Relaxed structures: P42/mnm TaO2(100) on Pnma TiSi(210)

7 cells of TaO2(100) on 2 of TiSi(210), with [010] along [001]; the film is strained by +0.8% and −2.5% in the plane and +0.8% along its normal. The learned potential PET-MAD placed the film on the substrate, for up to three pairs of terminations. DFT then relaxed up to 6 Å on each side of the interface, with the rest of the substrate held and the rest of the film rigid, and the same atoms of each slab alone.

The interface (70 O, 40 Si, 35 Ta and 40 Ti atoms), relaxed in r2SCAN+rVV10:
185
Lattice="4.9881 0 0 0 19.4799 0 0 0 38.4" pbc="T T F"
Si 0.737 1.668 7.309
Si 1.755 6.538 7.308
Si 0.737 11.408 7.309
Si 1.755 16.278 7.308
Ti 1.88 4.033 7.748
Ti 0.613 8.901 7.746
Ti 1.88 13.773 7.748
Ti 0.613 18.641 7.746
Si 4.323 3.433 8.021
Si 3.159 8.303 8.02
Si 4.323 13.173 8.021
Si 3.159 18.043 8.02
Ti 3.141 1.139 8.165
Ti 4.34 6.01 8.167
Ti 3.141 10.879 8.165
Ti 4.34 15.75 8.167
Si 0.66 4.338 9.891
Si 1.832 9.208 9.889
Si 0.66 14.078 9.891
Si 1.832 18.948 9.889
Ti 0.654 1.777 9.977
Ti 1.839 6.647 9.977
Ti 0.654 11.517 9.977
Ti 1.839 16.387 9.977
Ti 3.108 3.752 10.488
Ti 4.372 8.623 10.488
Ti 3.108 13.492 10.488
Ti 4.372 18.363 10.488
Si 3.243 1.203 10.667
Si 4.238 6.073 10.668
Si 3.243 10.943 10.667
Si 4.238 15.813 10.668
Si 1.772 2.121 12.283
Si 0.722 6.991 12.283
Si 1.772 11.861 12.283
Si 0.722 16.731 12.283
Ti 0.639 4.425 12.429
Ti 1.855 9.295 12.429
Ti 0.639 14.165 12.429
Ti 1.855 19.035 12.429
Ti 4.349 1.549 12.92
Ti 3.133 6.419 12.92
Ti 4.349 11.289 12.92
Ti 3.133 16.159 12.92
Si 3.207 13.596 13.041
Si 3.215 3.863 13.091
Si 4.273 8.721 13.092
Si 4.286 18.467 13.06
Si 1.762 4.837 14.728
Si 0.723 9.696 14.738
Si 1.772 14.584 14.654
Si 0.748 19.416 14.733
Ti 1.854 2.252 14.819
Ti 1.814 12.037 14.841
Ti 0.682 16.876 14.833
Ti 0.646 7.152 14.926
Ti 4.308 14.007 15.298
Ti 3.179 18.854 15.329
Si 4.255 1.671 15.401
Ti 3.13 9.133 15.403
Si 4.235 11.43 15.426
Ti 4.319 4.282 15.452
Si 3.305 16.29 15.492
Si 3.22 6.575 15.553
Si 0.587 2.628 16.997
Si 1.943 17.317 17.02
Si 0.488 12.443 17.127
Ti 1.725 14.831 17.166
Ti 1.898 4.824 17.297
Si 1.924 7.53 17.312
Ti 0.741 0.058 17.44
Ti 0.714 9.86 17.381
Ti 2.92 11.987 17.549
Ti 3.05 1.986 17.587
Ti 4.437 7.018 17.866
Si 4.043 14.156 17.89
Si 3.271 9.507 18.049
Ti 4.66 16.65 18.003
Si 3.339 18.911 18.004
Si 4.168 4.17 18.187
O 1.422 1.544 18.971
O 0.672 4.41 19.12
O 0.996 15.45 19.128
O 1.399 12.623 19.235
O 0.62 18.343 19.29
O 0.655 9.899 19.441
O 0.383 7.048 19.53
Ta 2.261 17.018 19.762
Ta 2.157 3.182 19.941
Ta 2.365 14.173 19.913
Ta 1.949 8.335 19.99
Ta 2.127 11.025 20.024
Ta 1.965 5.791 20.055
Ta 1.98 0.093 20.197
O 3.255 12.627 21.029
O 3.261 15.568 21.03
O 3.15 1.608 21.059
O 3.203 4.414 21.117
O 3.163 7.099 21.122
O 3.22 18.312 21.129
O 3.139 9.774 21.193
O 0.697 2.908 21.402
O 0.807 14.049 21.47
O 0.819 16.87 21.484
O 0.665 0.142 21.633
O 0.73 5.689 21.647
O 0.739 11.279 21.603
O 0.777 8.505 21.652
Ta 4.621 12.715 22.432
Ta 4.649 15.456 22.448
Ta 4.524 1.618 22.475
Ta 4.604 4.251 22.513
Ta 4.559 7.157 22.499
Ta 4.564 9.866 22.53
Ta 4.617 18.108 22.515
O 3.512 0.125 23.565
O 3.474 2.94 23.616
O 3.509 5.704 23.587
O 3.509 8.444 23.646
O 3.51 11.352 23.575
O 3.515 14.072 23.551
O 3.506 16.809 23.587
O 0.979 1.551 23.963
O 0.968 4.322 24.004
O 0.968 7.102 24.012
O 0.949 9.89 24.034
O 0.984 12.682 23.986
O 0.994 15.464 23.972
O 0.969 18.252 23.999
Ta 2.107 0.155 24.988
Ta 2.107 2.938 24.988
Ta 2.107 5.72 24.988
Ta 2.107 8.503 24.988
Ta 2.107 11.286 24.988
Ta 2.107 14.069 24.988
Ta 2.107 16.852 24.988
O 3.212 1.546 26.067
O 3.212 4.329 26.067
O 3.212 7.112 26.067
O 3.212 9.895 26.067
O 3.212 12.678 26.067
O 3.212 15.46 26.067
O 3.212 18.243 26.067
O 0.761 0.148 26.48
O 0.761 2.931 26.48
O 0.761 5.714 26.48
O 0.761 8.496 26.48
O 0.761 11.279 26.48
O 0.761 14.062 26.48
O 0.761 16.845 26.48
Ta 4.582 1.541 27.467
Ta 4.582 4.324 27.467
Ta 4.582 7.107 27.467
Ta 4.582 9.889 27.467
Ta 4.582 12.672 27.467
Ta 4.582 15.455 27.467
Ta 4.582 18.238 27.467
O 3.425 0.15 28.541
O 3.425 2.933 28.541
O 3.425 5.715 28.541
O 3.425 8.498 28.541
O 3.425 11.281 28.541
O 3.425 14.064 28.541
O 3.425 16.847 28.541
O 0.781 1.547 29.13
O 0.781 4.33 29.13
O 0.781 7.113 29.13
O 0.781 9.896 29.13
O 0.781 12.679 29.13
O 0.781 15.461 29.13
O 0.781 18.244 29.13
Ta 2.067 0.157 29.87
Ta 2.067 2.94 29.87
Ta 2.067 5.723 29.87
Ta 2.067 8.505 29.87
Ta 2.067 11.288 29.87
Ta 2.067 14.071 29.87
Ta 2.067 16.854 29.87
O 2.439 1.548 31.169
O 2.439 4.331 31.169
O 2.439 7.114 31.169
O 2.439 9.896 31.169
O 2.439 12.679 31.169
O 2.439 15.462 31.169
O 2.439 18.245 31.169

The strained slab of P42/mnm TaO2(100) alone (70 O and 35 Ta atoms), relaxed in r2SCAN+rVV10:
105
Lattice="4.9881 0 0 0 19.4799 0 0 0 25.6" pbc="T T F"
O 2.287 4.392 6.523
O 2.466 9.812 6.493
O 2.271 15.25 6.527
O 1.534 1.502 6.868
O 1.534 18.134 6.871
O 1.048 7.089 7.019
O 1.077 12.543 7.005
Ta 2.107 8.482 7.832
Ta 2.107 11.142 7.833
Ta 2.194 3.052 7.891
Ta 2.198 16.586 7.899
Ta 2.018 0.078 7.988
Ta 2.054 5.678 7.957
Ta 2.058 13.96 7.963
O 3.304 1.479 8.745
O 3.309 18.161 8.742
O 3.362 4.342 8.878
O 3.249 7.082 8.871
O 3.274 9.813 8.938
O 3.254 12.545 8.857
O 3.373 15.286 8.871
O 0.766 2.866 9.222
O 0.771 16.769 9.226
O 0.698 0.077 9.304
O 0.777 8.428 9.346
O 0.774 11.203 9.338
O 0.707 5.658 9.378
O 0.709 13.975 9.374
Ta 4.614 1.546 10.368
Ta 4.647 4.173 10.404
Ta 4.624 7.106 10.371
Ta 4.631 9.817 10.369
Ta 4.624 12.527 10.37
Ta 4.648 15.462 10.404
Ta 4.614 18.087 10.369
O 3.481 0.077 11.341
O 3.44 2.845 11.388
O 3.533 5.655 11.386
O 3.508 8.41 11.435
O 3.506 11.224 11.433
O 3.531 13.976 11.381
O 3.438 16.786 11.386
O 0.986 1.455 11.791
O 1.02 4.268 11.81
O 0.989 7.031 11.829
O 1.009 9.817 11.836
O 0.99 12.602 11.826
O 1.019 15.364 11.81
O 0.985 18.18 11.793
Ta 2.129 0.077 12.859
Ta 2.129 2.86 12.859
Ta 2.129 5.643 12.859
Ta 2.129 8.426 12.859
Ta 2.129 11.209 12.859
Ta 2.129 13.992 12.859
Ta 2.129 16.774 12.859
O 3.234 1.469 13.938
O 3.234 4.252 13.938
O 3.234 7.035 13.938
O 3.234 9.817 13.938
O 3.234 12.6 13.938
O 3.234 15.383 13.938
O 3.234 18.166 13.938
O 0.783 0.071 14.351
O 0.783 2.854 14.351
O 0.783 5.636 14.351
O 0.783 8.419 14.351
O 0.783 11.202 14.351
O 0.783 13.985 14.351
O 0.783 16.768 14.351
Ta 4.604 1.464 15.338
Ta 4.604 4.247 15.338
Ta 4.604 7.029 15.338
Ta 4.604 9.812 15.338
Ta 4.604 12.595 15.338
Ta 4.604 15.378 15.338
Ta 4.604 18.161 15.338
O 3.446 0.073 16.413
O 3.446 2.856 16.413
O 3.446 5.638 16.413
O 3.446 8.421 16.413
O 3.446 11.204 16.413
O 3.446 13.987 16.413
O 3.446 16.77 16.413
O 0.802 1.47 17.002
O 0.802 4.253 17.002
O 0.802 7.036 17.002
O 0.802 9.819 17.002
O 0.802 12.601 17.002
O 0.802 15.384 17.002
O 0.802 18.167 17.002
Ta 2.089 0.08 17.741
Ta 2.089 2.862 17.741
Ta 2.089 5.645 17.741
Ta 2.089 8.428 17.741
Ta 2.089 11.211 17.741
Ta 2.089 13.994 17.741
Ta 2.089 16.777 17.741
O 2.461 1.471 19.04
O 2.461 4.253 19.04
O 2.461 7.036 19.04
O 2.461 9.819 19.04
O 2.461 12.602 19.04
O 2.461 15.385 19.04
O 2.461 18.168 19.04
